Relaxed point defects in ZnGeN2 (Pna21)

Each is one defect in a periodic cell, named by the atoms that it adds and removes. Nearby atoms may have rearranged, and its site needn't be the most stable one. Unless it was free, the lattice is the bulk crystal's, which may come from another functional.

One interstitial Al atom (AlGe16N32Zn16, charge +3), loosely relaxed in r2SCAN:
65
Lattice="-5.4466 -6.4249 5.1876 5.4466 -6.4249 5.1876 -5.4466 6.4249 5.1876" pbc="T T T"
Zn -0.457 -0.834 2.558
N -0.154 -3.94 4.367
N -3.087 0.672 4.455
Zn -2.006 -4.02 4.61
N -0.527 -0.914 4.576
N -3.292 -2.426 4.74
Zn -5.13 -5.77 5.044
Ge -5.172 -2.263 5.069
Zn -4.964 0.849 5.15
Ge -5.021 3.996 5.141
Zn 0.505 -5.657 5.172
Zn 3.17 -4.024 5.185
Ge 0.477 -2.39 5.164
Ge -2.29 -0.829 5.197
Zn -2.303 2.405 5.193
Al -3.801 -3.958 6.163
N -4.989 -2.609 6.965
N 0.362 -2.503 7.019
N -2.327 -0.717 7.049
N -5.043 3.942 7.003
N -2.352 -7.167 7.068
N 3.1 -7.137 7.077
N -4.808 -5.388 7.115
N 0.51 -5.526 7.188
N -2.275 -4.121 7.229
N 3.226 -4.113 7.21
N -4.87 0.848 7.164
N -2.182 2.316 7.215
N -7.602 2.312 7.292
Zn -0.454 -7.203 7.719
Ge -0.437 -4.011 7.732
Zn -0.441 -0.825 7.743
Ge -5.755 2.388 7.686
Zn -3.157 -8.86 7.779
Zn 2.265 -8.832 7.752
Ge 2.278 -5.624 7.784
Ge -5.947 -4.012 7.838
Zn -5.861 -0.793 7.788
Ge -3.108 0.803 7.779
Ge -3.098 -5.719 7.906
Zn -3.103 -2.268 7.947
N -0.397 -3.932 9.605
N -3.056 0.704 9.643
N -0.331 -10.343 9.665
N -3.134 -5.698 9.732
N -5.839 -3.932 9.674
N -8.581 0.768 9.703
N -3.199 -8.728 9.809
N -0.586 -7.199 9.759
N -8.695 -2.304 9.788
N -0.577 -0.964 9.765
N -5.985 -0.895 9.804
N -3.274 -2.33 9.881
Ge -2.331 -7.213 10.423
Zn -5.047 -5.633 10.395
Zn -2.261 -4.003 10.407
Ge -5.057 -2.408 10.406
Ge -7.759 -0.805 10.39
Ge -2.32 -0.813 10.402
N -2.32 -7.156 12.285
N -5.076 -2.497 12.273
N -4.915 -5.544 12.418
Zn -3.198 -8.844 12.964
Ge -3.147 -5.638 12.96
Ge -5.864 -4.027 12.962

One interstitial Al atom (AlGe16N32Zn16, charge +1), loosely relaxed in r2SCAN:
65
Lattice="-5.4466 -6.4249 5.1876 5.4466 -6.4249 5.1876 -5.4466 6.4249 5.1876" pbc="T T T"
Zn -0.415 -0.806 2.385
N -0.358 -3.926 4.428
N -3.321 -2.418 4.368
N -0.403 -0.875 4.368
N -3.061 0.645 4.383
N 2.283 -5.6 4.599
Ge -2.233 -0.925 4.945
Zn -2.291 -4.028 5.003
Ge 0.472 -2.374 5.024
Ge -5.022 -2.425 5.095
Zn -4.946 -5.564 5.204
Zn 0.4 -5.631 5.187
Zn 3.184 -3.981 5.217
Zn -4.913 0.747 5.183
Zn -2.282 2.326 5.164
Ge -4.965 3.979 5.213
Al -1.693 -2.11 6.832
N 3.116 -7.152 6.945
N -2.378 -7.083 7.016
N -5.168 -2.498 6.98
N 0.19 -2.438 6.97
N -5.005 3.86 7.051
N 0.52 -5.576 7.194
N -4.907 -5.456 7.187
N 3.188 -4.088 7.22
N -2.153 -3.969 7.179
N -4.869 0.821 7.208
N -2.207 2.226 7.192
Zn 2.252 -8.85 7.57
Zn -3.123 -8.851 7.741
Ge 2.322 -5.678 7.704
Ge -3.15 -5.556 7.743
Zn -5.957 -0.793 7.741
Ge -5.813 2.359 7.748
Zn -0.498 -7.226 7.784
Ge -0.339 -4.101 7.814
Ge -5.935 -4.018 7.764
Ge -3.141 0.778 7.927
N -2.277 -0.877 8.034
Zn -3.652 -2.394 8.127
Zn -0.174 -0.597 8.055
N -0.403 -10.382 9.636
N -3.053 -5.682 9.595
N -0.315 -3.954 9.649
N -5.842 -3.939 9.629
N -8.534 0.698 9.591
N -3.191 -8.738 9.773
N -0.514 -7.311 9.791
N -8.663 -2.354 9.783
N -5.988 -0.903 9.776
N -3.319 -2.4 10.012
N -0.407 -0.888 9.973
Ge -2.298 -0.795 10.203
Ge -2.284 -7.21 10.33
Zn -4.984 -5.636 10.292
Ge -7.757 -0.811 10.341
Zn -2.223 -4.038 10.358
Ge -5.123 -2.427 10.435
N -2.397 -7.151 12.197
N -4.879 -5.482 12.332
N -5.185 -2.491 12.266
N -2.128 -4.132 12.356
Ge -3.108 -5.594 12.914
Zn -3.182 -8.819 12.955
Ge -5.896 -4.033 12.967

One interstitial Al atom (AlGe16N32Zn16, charge +2, atomic moments summing to 0.6 μB), loosely relaxed in r2SCAN:
65
Lattice="-5.4466 -6.4249 5.1876 5.4466 -6.4249 5.1876 -5.4466 6.4249 5.1876" pbc="T T T"
Zn -0.39 -0.793 2.521
N -0.312 -3.961 4.404
N -3.072 0.706 4.448
N -0.444 -0.821 4.537
N -3.306 -2.333 4.566
Zn -2.257 -4.06 4.956
Ge -2.257 -0.825 5.04
Ge -5.072 -2.405 5.139
Ge 0.431 -2.397 5.083
Zn -4.983 -5.602 5.184
Zn 0.466 -5.645 5.162
Zn 3.173 -4.016 5.183
Zn -4.952 0.736 5.216
Zn -2.263 2.405 5.177
Ge -4.987 4.002 5.199
Al -1.603 -2.45 6.714
N -2.37 -7.116 7.038
N -5.197 -2.485 7.006
N -5.042 3.912 7.048
N 3.14 -7.168 7.068
N 0.254 -2.523 7.056
N -2.341 -0.772 7.062
N 0.579 -5.62 7.19
N -4.911 -5.485 7.185
N 3.211 -4.111 7.205
N -4.893 0.841 7.214
N -2.198 2.294 7.199
N -2.106 -4.112 7.259
Zn 2.261 -8.856 7.719
Ge -5.829 2.382 7.729
Zn -3.15 -8.838 7.761
Zn -0.487 -7.251 7.777
Ge 2.344 -5.656 7.768
Ge -3.157 -5.605 7.773
Ge -5.911 -4.023 7.773
Zn -5.992 -0.775 7.769
Ge -3.132 0.81 7.81
Ge -0.294 -4.195 7.896
Zn -0.298 -0.64 7.912
Zn -3.622 -2.173 8.012
N -0.391 -10.37 9.64
N -3.073 -5.687 9.627
N -5.821 -3.91 9.633
N -8.556 0.698 9.609
N -0.321 -3.973 9.712
N -3.072 0.7 9.665
N -3.235 -8.75 9.798
N -0.544 -7.305 9.789
N -8.681 -2.326 9.789
N -5.983 -0.888 9.797
N -0.506 -0.913 9.84
N -3.271 -2.311 9.884
Ge -2.313 -7.219 10.349
Zn -4.962 -5.575 10.337
Zn -2.255 -4.013 10.357
Ge -5.077 -2.401 10.414
Ge -7.757 -0.803 10.361
Ge -2.279 -0.805 10.402
N -2.409 -7.151 12.213
N -5.102 -2.494 12.257
N -4.903 -5.484 12.36
N -2.17 -4.11 12.383
Ge -3.135 -5.607 12.929
Zn -3.178 -8.837 12.964
Ge -5.88 -4.01 12.97
